Relaxed structures from a DFT study of these cases:
- an O vacancy near the interface of amorphous SiO2 on amorphous InGaZnO4
- an O vacancy with added NH near the interface of amorphous SiO2 on amorphous InGaZnO4

They can include metastable forms and reference structures, such as a clean host or a free molecule. Learned potentials proposed many of the starting structures, and made any amorphous part.

A periodic cell (Ga20HIn20NO149Si35Zn20), relaxed in r2SCAN:
246
Lattice="11 0 0 0 11 0 0 0 26.3236" pbc="T T T"
Si 9.323 10.087 0.119
O 4.755 10.296 0.057
O 7.631 9.977 0.177
O 6.718 1.897 0.381
O 9.767 0.559 0.452
O 1.549 7.481 0.51
Zn 8.836 2.153 0.613
O 4.641 3.761 0.559
Zn 0.456 5.787 0.594
Ga 6.283 0.164 0.725
O 2.163 2.508 0.72
O 2.1 10.436 0.796
In 5.407 5.802 0.936
O 9.551 6.027 1.001
O 6.641 7.477 1.168
O 9.998 9.04 1.186
In 8.636 7.57 1.914
Ga 0.922 8.719 1.902
Zn 2.997 3.882 1.975
In 1.894 1.008 2.188
O 9.029 3.246 2.181
O 1.063 4.734 2.194
O 6.068 10.784 2.485
O 4.303 5.404 2.677
Zn 4.632 9.374 2.697
O 2.716 8.457 2.82
Ga 10.678 3.621 2.858
O 6 2.847 3.147
O 10.961 7.474 3.083
O 0.74 10.251 3.12
O 0.433 2.018 3.3
O 3.52 10.929 3.299
O 3.136 2.533 3.425
Zn 7.858 2.492 3.485
Zn 3.665 6.994 3.741
O 8.163 8.546 3.684
Ga 5.557 4.509 3.786
O 7.018 5.63 3.911
Zn 0.801 5.905 3.908
Zn 7.405 10.287 3.871
In 5.036 1.206 3.99
Ga 2.253 9.853 4.136
O 8.556 0.825 4.23
O 5.142 8.213 4.248
O 10.35 4.538 4.49
In 10.644 0.614 4.642
In 9.963 8.174 4.79
O 2.421 6.144 4.931
Zn 6.829 7.399 4.88
Ga 2.564 2.224 5.163
O 6.15 10.881 5.269
O 1.762 0.566 5.362
O 4.767 4.584 5.446
In 8.393 4.942 5.388
O 7.288 3.144 5.557
O 2.668 9.015 5.685
O 10.617 9.835 5.743
O 4.272 1.899 5.893
O 8.592 6.966 5.864
Zn 5.028 9.302 5.96
O 0.2 6.997 6.096
O 1.858 3.581 6.227
O 10.116 1.864 6.294
Zn 10.877 3.659 6.312
Ga 3.16 4.979 6.29
In 7.929 1.24 6.355
Ga 1.912 7.524 6.48
Ga 5.635 3.5 6.724
O 6.199 7.917 6.948
In 1.991 10.489 7.22
O 9.456 4.765 7.275
O 3.067 6.419 7.417
O 8.178 10.468 7.407
Ga 10.015 6.614 7.504
Ga 4.504 0.962 7.633
O 6.135 1.819 7.605
O 6.6 4.893 7.645
Zn 10.041 9.815 7.602
O 4.251 10.138 7.559
O 3.988 3.885 7.888
Ga 7.524 8.806 7.857
O 2.743 1.262 8.143
O 1.577 8.616 8.146
Zn 10.366 1.664 8.325
O 9.227 8.116 8.288
O 8.491 2.21 8.43
Zn 5.684 6.615 8.413
O 0.308 10.992 8.428
Ga 2.407 3.011 8.499
Ga 7.969 4.016 8.589
O 0.572 3.235 8.75
O 0.373 6.132 8.758
Ga 6.813 1.466 9.404
In 2.293 6.946 9.359
O 4.343 7.639 9.571
O 6.85 9.084 9.568
O 5.029 0.705 9.678
Ga 10.796 4.661 9.664
In 4.764 9.615 9.704
Zn 4.842 4.096 9.811
O 6.628 3.294 9.92
O 8.96 4.878 9.912
Zn 0.917 9.647 9.905
O 3.149 2.997 10.277
O 3.462 5.514 10.449
O 6.296 6.127 10.377
O 2.812 10.139 10.682
O 7.706 0.671 10.802
In 8.403 9.62 10.824
O 10.35 10.317 10.854
O 1.337 7.978 11.026
In 3.232 1.117 11.055
Ga 7.92 5.808 11.193
O 0.554 4.952 11.327
O 9.788 2.49 11.426
Ga 4.769 6.657 11.356
Zn 2.428 4.299 11.551
O 8.966 7.259 11.65
Ga 10.618 0.883 11.826
In 7.743 2.619 11.814
O 1.319 1.566 11.998
O 4.707 8.602 12.1
O 5.72 2.293 12.266
In 0.128 6.873 12.339
In 2.605 8.92 12.537
Zn 10.582 3.821 12.613
O 7.616 4.596 12.554
O 7.624 9.48 12.758
N 4.574 5.758 13.016
O 3.623 1.04 13.157
O 9.986 0.035 13.412
O 2.136 6.913 13.409
Ga 5.85 9.188 13.445
O 2.378 4.196 13.498
Zn 8.53 7.874 13.518
Si 5.155 1.482 13.561
O 10.216 5.48 13.646
Zn 7.958 0.176 13.69
O 10.406 8.37 13.684
O 5.933 0.044 13.796
In 5.885 4.315 13.826
O 1.421 10.071 13.79
Si 3.113 5.657 13.864
In 1.918 2.081 13.998
O 8.238 2.05 13.997
Si 10.867 9.85 14.147
O 10.862 2.679 14.153
O 6.689 7.811 14.421
O 5.207 2.552 14.739
O 4.064 8.986 14.813
H 3.914 8.029 14.911
Si 9.465 2.529 14.971
Si 9.751 5.433 15.193
O 8.667 6.646 15.429
O 9.076 4.005 15.533
O 6.368 5.319 15.534
O 3.393 5.748 15.495
Si 7.017 6.742 15.63
O 10.371 10.003 15.705
O 2.128 2.025 15.979
O 0.037 5.658 16.135
O 9.725 1.53 16.215
Si 4.048 9.711 16.351
O 5.355 10.623 16.358
O 7.9 10.752 16.511
O 2.715 10.534 16.631
Si 9.514 10.991 16.653
O 4.398 3.75 17.005
Si 3.605 5.14 16.994
O 6.643 7.445 17.042
Si 2.457 1.065 17.192
Si 6.534 0.194 17.295
O 6.327 1.792 17.43
O 4.228 8.512 17.379
O 2.115 4.964 17.636
Si 0.587 5.498 17.632
Si 4.975 2.569 17.923
O 3.791 1.467 18.038
O 4.497 6.091 17.978
Si 5.322 7.469 17.976
O 9.959 10.757 18.181
O 1.252 1.04 18.263
O 0.554 6.985 18.29
O 10.615 4.519 18.488
O 6.478 10.51 18.762
Si 10.902 0.735 19.068
O 10.018 2.068 19.322
O 5.364 3.169 19.383
O 5.852 8.016 19.415
O 2.591 8.045 19.646
Si 1.124 7.362 19.741
Si 10.344 3.576 19.773
Si 5.902 9.57 19.942
O 4.355 9.902 20.316
O 3.127 4.058 20.424
O 0.275 0.046 20.471
O 0.153 8.411 20.498
O 1.261 6.007 20.6
O 0.67 3.476 20.686
Si 4.708 3.884 20.657
O 9.137 4.16 20.708
O 5.284 5.385 20.883
Si 3.325 8.798 20.884
Si 1.764 4.565 21.1
Si 0.605 9.733 21.334
O 6.74 9.785 21.293
O 2.18 9.59 21.704
O 4.042 7.654 21.794
O 4.966 3.008 21.992
Si 5.024 6.407 22.107
Si 8.83 3.987 22.288
O 7.54 3.055 22.519
O 6.48 6.974 22.467
O 1.931 4.7 22.694
O 10.831 9.827 22.727
Si 6.761 10.382 22.816
O 6.08 0.849 22.883
O 8.902 8.056 22.865
Si 6.109 2.449 22.985
O 10.161 3.428 23.012
O 8.546 5.423 23.048
O 8.341 10.624 23.136
O 4.387 5.543 23.349
Si 7.862 6.897 23.256
Si 9.444 9.489 23.433
Si 2.928 5.048 23.902
O 6.088 9.384 23.868
O 5.772 2.919 24.502
Si 10.572 3.428 24.585
O 2.367 6.34 24.719
O 0.741 2.337 24.815
O 2.973 3.684 24.788
O 7.594 6.938 24.864
O 9.722 9.431 25.013
O 3 0.917 25.117
O 2.84 9.078 25.069
O 10.912 4.916 25.184
O 9.136 3.158 25.331
Si 2.25 2.359 25.428
In 8.712 5.258 25.645
Si 2.754 7.569 25.706
In 6.183 8.459 25.662
Si 3.155 10.47 25.891
Si 5.944 3.221 26.082
O 4.307 7.276 26.189
O 6.88 4.554 26.317

A periodic cell (Ga20HIn20NO149Si35Zn20, charge +1, net moment 1 μB), relaxed in r2SCAN:
246
Lattice="11 0 0 0 11 0 0 0 26.3236" pbc="T T T"
Si 9.326 10.103 0.124
O 4.766 10.311 0.055
O 7.634 9.987 0.191
O 6.727 1.911 0.403
O 9.772 0.572 0.478
O 1.559 7.491 0.523
Zn 8.848 2.173 0.608
O 4.65 3.768 0.573
Zn 0.456 5.797 0.593
Ga 6.289 0.176 0.737
O 2.17 2.521 0.735
O 2.121 10.443 0.823
In 5.41 5.817 0.925
O 9.55 6.041 0.998
O 6.638 7.497 1.162
O 10.011 9.05 1.185
In 8.63 7.588 1.897
Ga 0.932 8.732 1.904
Zn 3.018 3.89 1.977
In 1.915 1.016 2.204
O 9.067 3.244 2.197
O 1.078 4.744 2.202
O 6.066 10.791 2.502
O 4.326 5.417 2.688
Zn 4.638 9.38 2.715
O 2.744 8.463 2.838
Ga 10.711 3.62 2.875
O 10.99 7.489 3.097
O 6.023 2.846 3.176
O 0.753 10.253 3.151
O 3.527 10.94 3.349
O 0.484 2.032 3.357
Zn 7.881 2.492 3.479
O 3.166 2.551 3.452
O 8.175 8.545 3.687
Ga 5.576 4.516 3.789
Zn 3.689 6.998 3.756
O 7.037 5.63 3.931
Zn 0.828 5.916 3.898
Zn 7.429 10.292 3.856
In 5.057 1.21 4.019
O 8.573 0.83 4.233
Ga 2.267 9.839 4.157
O 5.159 8.227 4.289
O 10.388 4.534 4.519
In 10.655 0.61 4.659
In 9.977 8.175 4.795
O 2.44 6.137 4.946
Zn 6.859 7.405 4.883
Ga 2.567 2.207 5.168
O 6.203 10.896 5.296
O 1.754 0.565 5.421
In 8.422 4.934 5.391
O 4.793 4.574 5.46
O 7.313 3.145 5.592
O 2.647 9.011 5.719
O 10.528 9.854 5.784
O 4.263 1.876 5.931
O 8.613 6.953 5.873
Zn 5.076 9.318 5.985
O 0.208 7.006 6.117
O 10.112 1.86 6.317
O 1.894 3.549 6.307
Zn 10.885 3.652 6.327
Ga 3.186 4.978 6.283
In 7.925 1.212 6.354
Ga 1.915 7.516 6.514
Ga 5.672 3.503 6.741
O 6.242 7.951 6.988
O 9.472 4.765 7.312
In 2.012 10.484 7.261
O 3.038 6.378 7.452
Ga 10.01 6.627 7.508
O 6.162 1.829 7.626
O 4.264 10.146 7.573
O 8.144 10.534 7.579
Ga 4.532 0.97 7.664
O 6.625 4.894 7.675
Zn 10.021 9.842 7.658
O 4.037 3.891 7.913
Ga 7.533 8.832 7.951
O 1.603 8.611 8.192
O 2.771 1.25 8.265
Zn 10.381 1.656 8.325
O 9.233 8.121 8.309
Ga 2.404 3.041 8.414
Zn 5.719 6.587 8.369
O 8.517 2.202 8.493
O 0.331 10.988 8.482
Ga 7.991 4.01 8.615
O 0.571 3.238 8.746
O 0.376 6.163 8.795
Ga 6.883 1.423 9.418
In 2.312 6.938 9.394
O 4.37 7.618 9.5
Ga 10.796 4.665 9.648
O 5.071 0.698 9.693
O 6.841 9.053 9.671
In 4.762 9.61 9.714
Zn 4.86 4.056 9.834
O 6.654 3.269 9.945
O 8.967 4.892 9.946
Zn 0.892 9.598 9.936
O 3.112 3.05 10.243
O 6.332 6.123 10.39
O 3.532 5.544 10.606
O 2.825 10.096 10.714
O 10.263 10.233 10.843
O 7.683 0.651 10.927
In 3.095 1.113 10.853
In 8.314 9.559 11.018
O 1.405 7.992 11.083
Ga 7.94 5.813 11.224
O 0.566 4.95 11.316
Ga 4.826 6.765 11.268
O 9.748 2.514 11.413
Zn 2.41 4.258 11.565
Ga 10.479 0.85 11.717
O 8.959 7.298 11.685
In 7.723 2.658 11.832
O 1.208 1.482 11.893
O 4.77 8.563 12.017
O 5.661 2.542 12.325
In 0.183 6.877 12.318
Zn 10.673 3.773 12.597
O 7.603 4.646 12.616
In 2.668 8.989 12.671
O 3.58 1.037 12.958
N 4.621 5.812 13.089
O 7.557 9.335 13.073
O 9.872 0.027 13.365
O 5.947 0.172 13.549
Si 5.047 1.534 13.471
O 2.475 4.287 13.469
O 2.144 6.991 13.463
Ga 5.687 9.312 13.474
O 10.276 5.488 13.62
Zn 8.633 7.813 13.575
O 10.499 8.394 13.684
Zn 7.9 0.203 13.836
O 1.349 10.28 13.806
In 5.899 4.153 13.891
Si 3.055 5.726 13.946
In 1.752 1.558 13.956
O 8.201 2.111 14.033
H 5.627 6.874 13.955
O 10.868 2.636 14.132
Si 10.801 9.908 14.141
O 6.261 7.467 14.436
O 4.058 9.265 14.484
O 5.04 2.462 14.763
Si 9.472 2.554 14.966
Si 9.775 5.462 15.145
O 8.577 6.652 15.248
O 9.129 4.044 15.526
O 3.431 5.773 15.524
O 6.421 5.091 15.618
Si 6.974 6.545 15.69
O 10.315 10.04 15.694
O 2.095 1.906 15.887
Si 4.062 9.689 16.075
O 9.726 1.567 16.218
O 10.963 5.811 16.153
O 5.377 10.616 16.225
O 7.871 10.813 16.43
O 2.738 10.456 16.554
Si 9.479 0.035 16.66
O 4.311 3.756 17.034
Si 3.554 5.16 17.032
O 4.301 8.432 17.041
Si 2.448 0.971 17.126
O 6.695 7.317 17.059
Si 6.482 0.229 17.22
O 6.272 1.824 17.36
O 2.042 5.013 17.607
Si 0.527 5.577 17.646
Si 4.916 2.557 17.911
Si 5.288 7.485 17.893
O 3.76 1.425 17.979
O 4.457 6.111 17.998
O 1.234 0.935 18.189
O 9.888 10.78 18.187
O 0.522 7.053 18.309
O 10.554 4.584 18.478
O 6.445 10.561 18.692
Si 10.897 0.733 19.048
O 10.062 2.101 19.269
O 5.776 8.101 19.309
O 5.322 3.129 19.377
O 2.588 8.125 19.604
Si 1.135 7.417 19.747
Si 10.328 3.609 19.756
Si 5.872 9.635 19.887
O 4.338 9.975 20.294
O 3.119 4.057 20.419
O 0.267 0.068 20.461
O 0.157 8.438 20.526
O 1.319 6.055 20.582
O 0.656 3.539 20.661
Si 4.701 3.881 20.652
O 9.112 4.146 20.703
O 5.276 5.388 20.854
Si 3.329 8.85 20.861
Si 1.769 4.599 21.093
O 6.727 9.81 21.235
Si 0.609 9.769 21.346
O 4.062 7.686 21.735
O 2.187 9.622 21.704
O 4.967 3.028 21.998
Si 5.023 6.426 22.071
Si 8.826 3.99 22.291
O 6.489 6.978 22.428
O 7.539 3.06 22.537
O 1.923 4.719 22.69
O 10.834 9.864 22.737
Si 6.754 10.388 22.774
O 6.07 0.852 22.859
O 8.908 8.067 22.862
Si 6.104 2.451 22.988
O 10.164 3.439 23.01
O 8.549 5.433 23.043
O 8.334 10.631 23.093
Si 7.86 6.909 23.239
O 4.373 5.578 23.319
Si 9.438 9.508 23.424
O 6.095 9.382 23.83
Si 2.925 5.071 23.894
O 5.766 2.903 24.512
Si 10.576 3.446 24.584
O 2.365 6.36 24.718
O 0.746 2.359 24.827
O 2.975 3.711 24.792
O 7.58 6.949 24.847
O 9.704 9.462 25.008
O 3 0.935 25.134
O 2.838 9.097 25.08
O 10.912 4.937 25.181
O 9.14 3.176 25.331
Si 2.255 2.382 25.437
In 8.712 5.279 25.631
In 6.183 8.479 25.642
Si 2.756 7.585 25.708
Si 3.163 10.486 25.9
Si 5.95 3.227 26.087
O 4.312 7.29 26.183
O 6.882 4.565 26.31

A periodic cell (Ga20HIn20NO149Si35Zn20, charge +1, net moment 1 μB), relaxed in r2SCAN:
246
Lattice="11 0 0 0 11 0 0 0 26.3236" pbc="T T T"
Si 9.319 10.099 0.106
O 4.729 10.295 0.107
O 7.625 9.987 0.173
O 6.722 1.914 0.418
O 9.767 0.566 0.464
O 1.553 7.485 0.515
Zn 8.838 2.163 0.623
O 4.638 3.773 0.586
Zn 0.46 5.794 0.57
Ga 6.281 0.175 0.712
O 2.151 2.517 0.725
O 2.065 10.426 0.807
In 5.416 5.82 0.924
O 9.556 6.031 0.998
O 6.659 7.487 1.163
O 10.008 9.052 1.17
In 8.654 7.582 1.911
Ga 0.921 8.756 1.875
Zn 3.016 3.901 1.951
In 1.886 1.024 2.18
O 9.074 3.247 2.197
O 1.087 4.763 2.195
O 6.063 10.832 2.482
Zn 4.612 9.422 2.627
O 4.317 5.448 2.681
O 2.705 8.489 2.814
Ga 10.713 3.647 2.868
O 10.966 7.514 3.089
O 0.727 10.278 3.148
O 6.029 2.903 3.162
O 3.51 10.965 3.301
O 0.505 2.071 3.373
O 3.179 2.569 3.418
Zn 7.879 2.532 3.494
Zn 3.678 7.038 3.719
O 8.19 8.589 3.679
Ga 5.577 4.567 3.778
Zn 7.423 10.334 3.823
O 7.039 5.687 3.909
Zn 0.827 5.948 3.878
In 5.034 1.262 3.963
Ga 2.261 9.867 4.13
O 8.582 0.856 4.228
O 5.142 8.284 4.199
O 10.376 4.581 4.497
In 10.66 0.63 4.651
Zn 6.854 7.472 4.819
In 9.995 8.22 4.802
O 2.434 6.19 4.94
Ga 2.539 2.244 5.124
O 6.187 10.967 5.244
O 1.77 0.585 5.393
In 8.421 4.992 5.37
O 4.8 4.654 5.454
O 7.329 3.192 5.564
O 2.66 9.05 5.695
O 10.545 9.889 5.81
O 4.253 1.958 5.894
O 8.632 7.002 5.875
Zn 5.055 9.413 5.878
O 0.239 7.05 6.132
O 1.857 3.6 6.215
Ga 3.15 4.971 6.242
In 7.942 1.242 6.333
O 10.138 1.88 6.305
Zn 10.871 3.683 6.299
Ga 1.96 7.549 6.497
Ga 5.662 3.524 6.7
O 6.207 8.001 6.827
In 1.985 10.521 7.239
O 9.462 4.803 7.294
O 3.187 6.426 7.405
Ga 10.019 6.657 7.498
O 4.257 10.211 7.499
O 8.085 10.518 7.543
Ga 4.503 1.039 7.614
O 6.157 1.857 7.562
O 6.564 4.936 7.651
Zn 9.977 9.884 7.675
O 4.007 3.944 7.91
Zn 5.31 6.569 7.855
Ga 7.495 8.781 7.9
O 2.757 1.295 8.244
O 1.661 8.624 8.185
Zn 10.406 1.694 8.323
O 9.215 8.136 8.312
O 8.523 2.238 8.406
Ga 2.449 3.074 8.522
O 0.326 10.997 8.476
Ga 7.974 4.054 8.58
O 0.609 3.265 8.76
O 0.412 6.158 8.762
Ga 6.895 1.429 9.319
O 4.41 7.666 9.326
In 2.288 6.975 9.409
O 5.069 0.755 9.633
O 6.81 8.993 9.624
In 4.767 9.683 9.586
Ga 10.803 4.682 9.653
O 6.694 3.246 9.909
Zn 4.961 4.158 9.912
O 8.973 4.888 9.922
Zn 0.969 9.65 9.977
O 3.215 3.108 10.308
O 6.283 5.872 10.569
O 3.512 5.692 10.699
O 2.918 10.102 10.702
O 7.697 0.615 10.774
O 10.322 10.244 10.848
In 3.187 1.135 10.934
In 8.363 9.554 10.898
Ga 4.9 6.926 10.983
O 1.42 8.005 11.119
O 0.551 4.957 11.328
Ga 7.969 5.736 11.284
O 9.792 2.457 11.39
Zn 2.408 4.327 11.583
In 7.757 2.548 11.749
O 8.969 7.226 11.692
Ga 10.584 0.832 11.78
O 1.291 1.517 11.909
O 4.772 8.407 12.075
O 5.757 2.431 12.382
In 0.156 6.881 12.355
Zn 10.533 3.812 12.596
O 7.779 4.493 12.637
In 2.709 8.896 12.734
O 7.605 9.399 12.851
O 3.614 1.059 13.027
O 9.924 0.027 13.387
O 2.184 6.798 13.432
Si 5.114 1.444 13.536
O 2.384 4.102 13.509
N 4.661 5.535 13.5
Ga 5.779 9.147 13.531
O 5.942 0.044 13.622
Zn 8.539 7.829 13.574
O 10.289 5.474 13.672
H 5.123 6.437 13.661
O 10.43 8.364 13.698
Zn 7.921 0.143 13.762
O 1.374 10.159 13.752
In 1.856 1.897 13.951
O 8.174 2.057 14.042
In 6.221 3.954 14.036
O 10.831 2.633 14.11
Si 2.973 5.525 14.07
Si 10.835 9.868 14.137
O 6.604 7.651 14.402
O 4.083 9.153 14.5
O 5.149 2.369 14.834
Si 9.459 2.505 14.969
Si 9.783 5.411 15.203
O 8.658 6.605 15.409
O 9.068 3.993 15.509
O 6.35 5.242 15.581
O 3.203 5.621 15.656
Si 7.01 6.676 15.658
O 10.351 10.009 15.694
O 2.115 1.946 15.922
Si 4.05 9.63 16.076
O 9.722 1.523 16.219
O 0.044 5.611 16.172
O 5.375 10.535 16.265
O 7.881 10.749 16.449
O 2.732 10.448 16.494
Si 9.489 10.982 16.656
Si 2.451 0.943 17.111
O 4.344 3.696 17.091
O 6.645 7.343 17.073
O 4.22 8.384 17.078
Si 6.492 0.149 17.24
Si 3.513 5.057 17.151
O 6.284 1.746 17.406
Si 0.527 5.468 17.701
O 2.033 4.873 17.802
Si 5.245 7.447 17.904
O 3.76 1.353 17.996
Si 4.926 2.472 17.956
O 4.43 6.063 18.035
O 1.228 0.9 18.165
O 9.897 10.729 18.186
O 0.513 6.973 18.301
O 10.495 4.529 18.52
O 6.451 10.489 18.718
Si 10.905 0.683 19.038
O 10.057 2.037 19.292
O 5.721 8.045 19.337
O 5.309 3.037 19.432
O 2.563 8.079 19.602
Si 1.111 7.369 19.738
Si 10.3 3.544 19.788
Si 5.843 9.578 19.902
O 4.311 9.934 20.311
O 0.3 0.022 20.447
O 3.105 4.022 20.448
O 0.129 8.395 20.507
O 1.291 6.021 20.6
O 0.633 3.502 20.69
Si 4.682 3.824 20.681
O 9.071 4.07 20.723
O 5.283 5.323 20.872
Si 3.308 8.794 20.86
Si 1.747 4.566 21.106
Si 0.597 9.717 21.334
O 6.691 9.759 21.258
O 4.042 7.626 21.729
O 2.164 9.545 21.722
O 4.925 2.985 22.04
Si 5.016 6.38 22.068
Si 8.794 3.943 22.31
O 6.474 6.949 22.431
O 7.506 3.02 22.577
O 1.903 4.697 22.704
O 10.804 9.838 22.715
Si 6.721 10.35 22.786
O 6.038 0.813 22.886
O 8.895 8.032 22.86
Si 6.07 2.411 23.017
O 10.138 3.399 23.022
O 8.53 5.395 23.049
O 8.3 10.593 23.103
Si 7.847 6.874 23.235
O 4.37 5.543 23.328
Si 9.418 9.478 23.413
O 6.054 9.354 23.85
Si 2.918 5.046 23.896
O 5.731 2.867 24.539
Si 10.564 3.424 24.588
O 2.369 6.334 24.73
O 0.733 2.335 24.824
O 2.969 3.686 24.794
O 7.574 6.925 24.846
O 9.697 9.443 24.997
O 2.988 0.914 25.14
O 2.832 9.081 25.077
O 10.907 4.918 25.175
O 9.132 3.166 25.349
Si 2.241 2.363 25.429
In 8.709 5.266 25.637
In 6.196 8.453 25.646
Si 2.756 7.569 25.707
Si 3.136 10.466 25.904
Si 5.935 3.222 26.1
O 4.311 7.288 26.194
O 6.87 4.559 26.308

A periodic cell (Ga20HIn20NO149Si35Zn20, charge +1, net moment 1 μB), relaxed in r2SCAN:
246
Lattice="11 0 0 0 11 0 0 0 26.3236" pbc="T T T"
Si 9.326 10.103 0.111
O 4.741 10.295 0.083
O 7.633 9.992 0.173
O 6.728 1.913 0.419
O 9.778 0.565 0.487
O 1.549 7.488 0.512
Zn 8.839 2.158 0.618
O 4.646 3.77 0.589
Zn 0.463 5.795 0.573
Ga 6.28 0.175 0.713
O 2.156 2.522 0.723
O 2.079 10.436 0.799
In 5.412 5.818 0.927
O 9.558 6.022 1.005
O 6.659 7.483 1.155
O 10.005 9.042 1.165
In 8.649 7.576 1.905
Ga 0.906 8.745 1.88
Zn 3.002 3.9 1.957
In 1.867 1.024 2.173
O 9.048 3.256 2.188
O 1.071 4.758 2.198
O 6.038 10.822 2.476
Zn 4.587 9.417 2.635
O 4.291 5.442 2.672
O 2.679 8.483 2.817
Ga 10.689 3.648 2.86
O 10.946 7.503 3.088
O 0.706 10.277 3.13
O 5.998 2.885 3.159
O 3.486 10.958 3.3
O 0.47 2.064 3.353
O 3.146 2.562 3.419
Zn 7.848 2.518 3.463
Zn 3.65 7.028 3.72
O 8.164 8.576 3.671
Ga 5.542 4.549 3.773
Zn 7.388 10.314 3.823
O 7.002 5.674 3.896
Zn 0.804 5.939 3.883
In 5.004 1.248 3.97
Ga 2.229 9.87 4.13
O 8.546 0.849 4.206
O 5.113 8.273 4.198
O 10.348 4.574 4.491
In 10.627 0.626 4.631
Zn 6.818 7.458 4.817
In 9.964 8.204 4.795
O 2.408 6.183 4.945
Ga 2.506 2.236 5.127
O 6.152 10.941 5.242
In 8.388 4.984 5.349
O 1.73 0.576 5.383
O 4.75 4.616 5.436
O 7.284 3.191 5.572
O 2.631 9.045 5.69
O 10.528 9.879 5.782
O 4.209 1.922 5.891
O 8.595 6.995 5.864
Zn 5.008 9.387 5.895
O 0.21 7.038 6.127
O 1.821 3.595 6.218
In 7.905 1.238 6.306
O 10.097 1.872 6.29
Zn 10.835 3.673 6.296
Ga 3.125 4.971 6.257
Ga 1.932 7.542 6.492
Ga 5.608 3.511 6.699
O 6.169 7.974 6.827
In 1.945 10.503 7.236
O 9.417 4.801 7.277
O 3.172 6.443 7.403
O 6.096 1.818 7.532
Ga 9.997 6.648 7.498
O 4.221 10.151 7.538
O 8.067 10.513 7.504
Ga 4.453 0.976 7.61
O 6.499 4.939 7.65
Zn 9.953 9.873 7.639
O 3.953 3.93 7.887
Ga 7.467 8.778 7.856
Zn 5.285 6.601 7.96
O 2.711 1.273 8.213
O 1.615 8.611 8.18
Zn 10.352 1.684 8.313
O 9.19 8.137 8.293
O 8.469 2.247 8.387
Ga 2.393 3.048 8.494
Ga 7.926 4.063 8.529
O 0.276 10.988 8.47
O 0.554 3.254 8.755
O 0.374 6.143 8.766
Ga 6.815 1.403 9.253
In 2.279 6.965 9.399
O 4.399 7.593 9.466
O 5.019 0.707 9.644
O 6.812 9.004 9.576
Ga 10.757 4.674 9.661
In 4.751 9.608 9.696
O 6.588 3.236 9.84
Zn 4.868 4.195 9.863
O 8.913 4.855 9.905
Zn 0.938 9.641 9.967
O 3.15 3.072 10.276
O 3.42 5.6 10.613
O 7.66 0.634 10.697
O 6.242 5.851 10.683
O 2.839 10.125 10.721
In 8.37 9.598 10.793
In 3.173 1.133 10.941
O 10.332 10.26 10.896
O 1.404 7.993 11.104
Ga 7.955 5.743 11.288
Ga 4.785 6.784 11.257
O 9.779 2.424 11.405
O 0.441 4.946 11.364
In 7.736 2.599 11.544
Zn 2.286 4.288 11.529
O 8.968 7.225 11.683
Ga 10.623 0.849 11.819
O 1.311 1.558 11.959
O 4.761 8.572 11.987
In 0.121 6.915 12.352
O 5.92 2.582 12.533
Zn 10.248 3.905 12.62
O 8.046 4.423 12.623
In 2.69 8.948 12.713
O 7.594 9.489 12.725
O 3.673 1.253 13.026
N 4.498 6.048 13.152
O 9.95 0.099 13.445
O 2.495 4.22 13.465
O 2.066 6.926 13.505
Zn 8.523 7.951 13.504
Ga 5.775 9.239 13.46
O 5.97 0.127 13.587
Si 5.173 1.551 13.574
Zn 7.949 0.187 13.67
O 10.297 5.556 13.74
O 10.391 8.425 13.69
H 5.309 5.981 13.788
O 1.38 10.178 13.758
In 1.906 2.073 13.947
Si 2.973 5.681 14.016
O 10.873 2.761 14.135
O 8.257 2.042 14.231
Si 10.849 9.904 14.16
In 6.814 3.65 14.366
O 6.719 7.87 14.431
O 4.118 9.235 14.481
O 5.272 2.37 14.94
Si 9.591 2.521 15.071
O 6.296 5.394 15.193
Si 9.788 5.472 15.253
O 9.043 4.022 15.534
O 8.657 6.622 15.507
O 3.304 5.681 15.591
Si 7.016 6.757 15.591
O 10.397 10.03 15.725
O 2.153 2.063 15.922
Si 4.107 9.718 16.053
O 0.055 5.605 16.211
O 9.89 1.557 16.314
O 5.455 10.592 16.266
O 2.8 10.564 16.457
O 7.964 10.826 16.526
Si 9.573 0.006 16.712
O 6.588 7.262 17.046
Si 2.505 1.043 17.095
O 4.475 3.798 17.071
Si 3.549 5.105 17.094
O 4.237 8.472 17.061
Si 6.55 0.211 17.264
O 6.362 1.816 17.423
O 2.076 4.841 17.73
Si 0.581 5.463 17.72
Si 4.996 2.553 17.947
Si 5.218 7.496 17.89
O 3.816 1.455 17.973
O 4.361 6.143 18.04
O 1.297 0.973 18.167
O 10.004 10.724 18.23
O 0.597 6.973 18.309
O 10.552 4.533 18.55
O 6.462 10.56 18.743
Si 10.996 0.71 19.063
O 10.109 2.04 19.325
O 5.741 8.098 19.304
O 5.366 3.096 19.432
O 2.616 8.105 19.63
Si 10.34 3.55 19.818
Si 1.167 7.388 19.751
Si 5.866 9.616 19.907
O 4.341 9.965 20.347
O 3.134 4.034 20.433
O 0.421 0.051 20.461
O 0.179 8.42 20.507
O 1.336 6.036 20.609
O 0.667 3.515 20.724
Si 4.711 3.852 20.685
O 9.097 4.078 20.731
O 5.299 5.351 20.889
Si 3.351 8.815 20.898
Si 1.789 4.58 21.115
O 6.728 9.762 21.257
Si 0.648 9.733 21.351
O 4.088 7.649 21.76
O 2.203 9.539 21.773
O 4.943 3.001 22.038
Si 5.052 6.398 22.097
Si 8.813 3.953 22.318
O 6.515 6.96 22.441
O 7.518 3.042 22.582
O 1.954 4.708 22.708
O 10.822 9.868 22.708
Si 6.744 10.359 22.784
O 6.058 0.823 22.867
O 8.932 8.047 22.866
Si 6.085 2.419 23.015
O 10.154 3.399 23.026
O 8.564 5.408 23.058
O 8.32 10.609 23.107
Si 7.886 6.89 23.246
O 4.41 5.559 23.358
Si 9.443 9.499 23.415
O 6.075 9.364 23.847
Si 2.953 5.056 23.911
O 5.739 2.859 24.539
Si 10.579 3.426 24.592
O 2.382 6.34 24.734
O 0.75 2.339 24.819
O 2.99 3.693 24.802
O 7.608 6.942 24.854
O 9.722 9.469 24.998
O 3.004 0.923 25.132
O 2.835 9.085 25.073
O 10.918 4.919 25.178
O 9.145 3.163 25.349
Si 2.257 2.368 25.428
In 8.716 5.262 25.642
In 6.199 8.458 25.645
Si 2.758 7.577 25.711
Si 3.146 10.472 25.896
Si 5.941 3.221 26.099
O 4.311 7.298 26.203
O 6.871 4.563 26.296
